Relaxed structures: P2/c InNbO4(110) on I-42d CuGaS2(110)

2 cells of InNbO4(110) on 2 of CuGaS2(110), with [1-10] along [1-10]; the film is strained by +1.8% and −0.7% in the plane and −0.4% along its normal. The learned potential PET-MAD placed the film on the substrate, for up to three pairs of terminations. DFT then relaxed up to 6 Å on each side of the interface, with the rest of the substrate held and the rest of the film rigid, and the same atoms of each slab alone.

The interface (24 Cu, 24 Ga, 20 In, 20 Nb, 80 O and 48 S atoms), relaxed in r2SCAN+rVV10:
216
Lattice="4.3727 6.0972 0 -8.5019 6.0972 0 0 0 56" pbc="T T F"
S -3.189 2.337 7.588
S -5.254 8.434 7.588
S -7.486 5.406 7.912
S -1.048 5.406 7.912
Cu -1.369 3.237 8.441
Ga -5.573 6.471 8.433
Ga 0.864 6.471 8.433
Cu -3.434 9.334 8.441
Cu -6.149 8.968 9.609
Cu 0.289 8.968 9.609
S 0.088 2.283 9.82
S -4.242 5.25 9.787
S 2.195 5.25 9.787
Ga -2.126 6.092 9.785
Ga 4.312 6.092 9.785
S -1.976 8.38 9.82
Cu -5.294 6.093 11.649
Cu 1.143 6.093 11.649
S -3.174 2.287 11.653
Ga -1.013 3.061 11.664
S -7.455 5.346 11.671
S -1.018 5.346 11.671
S -5.239 8.384 11.653
Ga -3.078 9.158 11.664
Cu 0 0 13.54
S 0.029 2.285 13.541
Ga -4.251 3.049 13.54
Ga 2.186 3.049 13.54
S -4.22 5.337 13.538
S 2.218 5.337 13.538
Cu -2.065 6.097 13.54
S -2.035 8.382 13.541
S -3.187 2.288 15.417
Cu -1.032 3.049 15.415
S -1.003 5.334 15.414
Ga -5.283 6.097 15.415
Ga 1.154 6.097 15.415
S -5.252 8.385 15.417
Cu -3.097 9.146 15.415
S -3.067 11.431 15.414
Ga 0 0 17.291
S 0.031 2.288 17.29
Cu -4.251 3.049 17.291
Cu 2.186 3.049 17.291
S -4.221 5.334 17.293
S 2.216 5.334 17.293
Ga -2.065 6.097 17.291
S -2.033 8.385 17.29
Ga -1.032 3.049 19.167
S -7.438 5.337 19.169
S -1.001 5.337 19.169
Cu -5.283 6.097 19.167
Cu 1.154 6.097 19.167
S -5.254 8.382 19.165
S 1.183 8.382 19.165
Ga -3.097 9.146 19.167
Cu 0 0 21.043
S 0.029 2.285 21.045
Ga -4.251 3.049 21.043
Ga 2.186 3.049 21.043
S -4.22 5.337 21.041
S 2.218 5.337 21.041
Cu -2.065 6.097 21.043
S -2.035 8.382 21.045
S -3.187 2.288 22.92
Cu -1.032 3.049 22.919
S -1.003 5.334 22.917
Ga -5.283 6.097 22.919
Ga 1.154 6.097 22.919
S -5.252 8.385 22.92
Cu -3.097 9.146 22.919
S -3.067 11.431 22.917
S 0.003 2.291 24.828
Cu -4.247 3.049 24.798
Cu 2.155 3.057 24.773
S -4.22 5.331 24.805
S 2.206 5.337 24.785
Ga -2.063 6.076 24.797
Ga 4.368 6.099 24.797
S -2.019 8.366 24.763
S -7.39 5.324 26.634
Cu 1.134 6.124 26.643
S -5.307 8.363 26.635
Ga -3.156 9.136 26.583
S -3.223 2.324 26.706
Ga -1.038 3.014 26.738
S -0.998 5.321 26.693
Cu -5.218 6.075 26.727
Cu -2.378 6.169 28.219
Cu -0.029 0.039 28.424
S 2.242 5.412 28.465
S -2.107 8.38 28.48
Ga 0.049 9.158 28.602
Ga -6.186 9.292 28.575
S 0.066 2.271 28.666
S -4.356 5.351 28.726
O -4.896 8.513 29.75
O 1.072 8.296 29.939
O -0.256 5.082 30.054
O -3.131 11.32 30.079
In -1.441 3.41 30.57
In -5.776 6.459 30.561
Nb 0.832 6.436 30.666
Nb -3.477 9.592 30.654
O -1.854 9.025 31.224
O -2.664 4.941 31.316
O 2.468 6.029 31.297
O -6.946 8.007 31.319
O -0.083 6.721 32.288
O -4.375 9.726 32.289
O -0.93 2.574 32.418
O -5.172 5.65 32.409
Nb 0.98 2.347 32.997
Nb -3.266 5.389 32.968
In 3.187 5.399 33.112
In -1.077 8.45 33.062
O 1.321 4.212 33.188
O -2.925 7.258 33.171
O -3.594 3.302 33.285
O -7.832 6.345 33.29
O -1.713 4.746 34.066
O 1.994 6.886 34.144
O -5.966 7.797 34.071
O -2.255 9.934 34.109
Nb -2.039 2.639 34.309
Nb -6.277 5.683 34.314
In 0.162 5.652 34.302
In -4.077 8.679 34.305
O -0.143 2.453 34.832
O -4.39 5.507 34.832
O -0.742 7.495 34.994
O -4.975 10.525 35.004
O -2.726 2.966 36.027
O -6.977 6.015 36.027
O 0.919 4.985 36.181
O -3.332 8.033 36.181
In 0.643 1.792 36.692
In -3.608 4.84 36.692
Nb 2.829 4.832 36.706
Nb -1.421 7.881 36.706
O -1.735 5.768 36.947
O 3.177 6.674 36.915
O -5.986 8.816 36.947
O -1.074 9.722 36.915
O -0.542 3.241 37.805
O -4.793 6.29 37.805
O 0.117 7.197 37.771
O -4.134 10.245 37.771
In -2.384 2.028 38.026
In -6.635 5.076 38.026
Nb -0.197 5.083 38.014
Nb -4.448 8.132 38.014
O 1.711 4.932 38.538
O -2.54 7.98 38.538
O -3.264 3.903 38.692
O -7.515 6.951 38.692
O -0.879 5.453 39.73
O -5.13 8.501 39.73
O -1.607 1.374 39.883
O -5.858 4.422 39.883
Nb 0.304 1.222 40.408
Nb -3.947 4.27 40.408
In 2.49 4.278 40.394
In -1.761 7.327 40.394
O 0.651 3.063 40.618
O -3.6 6.112 40.618
O 0.112 8.254 40.65
O -4.139 11.303 40.65
O -2.409 3.586 41.474
O 1.304 5.728 41.507
O -6.66 6.635 41.474
O -2.947 8.776 41.507
In -0.537 4.514 41.729
In -4.788 7.563 41.729
Nb 1.65 7.569 41.716
Nb -2.601 10.618 41.716
O -0.815 1.321 42.241
O -5.066 4.369 42.241
O -1.417 6.389 42.395
O -5.668 9.438 42.395
O 0.947 7.961 43.42
O -3.304 11.009 43.42
O 0.258 3.855 43.579
O -3.993 6.904 43.579
In -0.055 0.672 44.09
In -4.306 3.721 44.09
Nb 2.144 3.681 44.113
Nb -2.107 6.729 44.113
O 2.462 5.53 44.325
O -1.789 8.579 44.325
O -2.427 4.611 44.376
O -6.678 7.66 44.376
O -1.233 2.096 45.177
O -5.484 5.145 45.177
O -0.561 6.049 45.163
O -4.812 9.098 45.163
Nb -0.861 3.935 45.431
Nb -5.112 6.984 45.431
In 1.275 7.021 45.36
In -2.976 10.069 45.36
O 1.049 3.702 45.986
O -3.202 6.751 45.986
O 0.272 8.798 46.079
O -3.978 11.847 46.079
O -1.38 4.273 47.147
O -5.63 7.322 47.147
O 2.014 6.732 47.28
O -2.237 9.781 47.28
Nb 3.627 6.043 47.694
Nb -0.624 9.092 47.694
In 1.709 2.811 47.766
In -2.542 5.86 47.766
O 0.279 1.378 48.419
O 3.03 4.347 48.355
O -3.972 4.426 48.419
O -1.221 7.396 48.355

The strained slab of P2/c InNbO4(110) alone (20 In, 20 Nb and 80 O atoms), relaxed in r2SCAN+rVV10:
120
Lattice="4.3727 6.0972 0 -8.5019 6.0972 0 0 0 32" pbc="T T F"
O -0.197 4.934 6.778
O -4.457 7.98 6.78
O 1.415 8.067 6.847
O -2.858 11.118 6.85
In -1.622 3.495 7.431
In -5.882 6.54 7.431
Nb 0.826 6.367 7.504
Nb -3.439 9.415 7.506
O 2.439 5.685 7.924
O -1.822 8.739 7.924
O -2.791 5.074 8.059
O -7.045 8.123 8.06
O -0.066 6.659 9.119
O -4.324 9.704 9.125
O -0.968 2.602 9.225
O -5.22 5.649 9.223
Nb 0.946 2.37 9.779
Nb -3.305 5.418 9.778
In 3.173 5.386 9.845
In -1.079 8.434 9.841
O -3.608 3.306 10.045
O 1.317 4.21 10.029
O -7.858 6.355 10.045
O -2.933 7.258 10.029
O -1.742 4.75 10.838
O -5.993 7.798 10.839
O 1.998 6.879 10.895
O -2.253 9.928 10.894
Nb -2.061 2.633 11.094
In 0.142 5.643 11.112
Nb -6.312 5.681 11.094
In -4.109 8.69 11.113
O -0.174 2.462 11.628
O -4.424 5.51 11.627
O -0.743 7.501 11.79
O -4.993 10.549 11.791
O -2.746 2.97 12.816
O -6.997 6.019 12.816
O 0.898 4.989 12.97
O -3.353 8.037 12.97
In 0.623 1.796 13.481
In -3.628 4.845 13.481
Nb 2.809 4.837 13.495
Nb -1.442 7.885 13.495
O -1.756 5.772 13.736
O 3.156 6.678 13.704
O -6.007 8.82 13.736
O -1.095 9.727 13.704
O -0.563 3.245 14.594
O -4.814 6.294 14.594
O 0.097 7.201 14.56
O -4.154 10.25 14.56
In -2.405 2.032 14.815
In -6.656 5.08 14.815
Nb -0.218 5.087 14.803
Nb -4.469 8.136 14.803
O 1.691 4.936 15.328
O -2.56 7.984 15.328
O -3.285 3.907 15.482
O -7.535 6.956 15.482
O -0.899 5.457 16.519
O -5.15 8.505 16.519
O -1.627 1.378 16.672
O -5.878 4.427 16.672
Nb 0.283 1.226 17.197
Nb -3.968 4.274 17.197
In 2.47 4.282 17.183
In -1.781 7.331 17.183
O 0.63 3.067 17.407
O -3.62 6.116 17.407
O 0.091 8.258 17.439
O -4.16 11.307 17.439
O -2.429 3.59 18.263
O 1.284 5.732 18.296
O -6.68 6.639 18.263
O -2.967 8.781 18.296
In -0.558 4.518 18.518
In -4.809 7.567 18.518
Nb 1.629 7.574 18.506
Nb -2.622 10.622 18.506
O -0.835 1.325 19.03
O -5.086 4.374 19.03
O -1.438 6.393 19.184
O -5.689 9.442 19.184
O 0.927 7.965 20.21
O -3.324 11.013 20.21
O 0.237 3.859 20.368
O -4.014 6.908 20.368
In -0.075 0.677 20.88
In -4.326 3.725 20.88
Nb 2.124 3.685 20.902
Nb -2.127 6.733 20.902
O 2.441 5.534 21.114
O -1.81 8.583 21.114
O -2.448 4.615 21.165
O -6.699 7.664 21.165
O -1.254 2.1 21.966
O -5.505 5.149 21.966
O -0.581 6.053 21.952
O -4.832 9.102 21.952
In 1.255 7.025 22.149
In -2.996 10.074 22.149
Nb -0.882 3.94 22.22
Nb -5.133 6.988 22.22
O 1.029 3.707 22.775
O -3.222 6.755 22.775
O 0.252 8.802 22.869
O -3.999 11.851 22.869
O -1.4 4.277 23.936
O -5.651 7.326 23.936
O 1.993 6.737 24.069
O -2.257 9.785 24.069
Nb 3.606 6.048 24.483
Nb -0.645 9.096 24.483
In 1.688 2.815 24.555
In -2.562 5.864 24.555
O 3.009 4.351 25.144
O -1.242 7.4 25.144
O 0.258 1.382 25.209
O -3.993 4.43 25.209
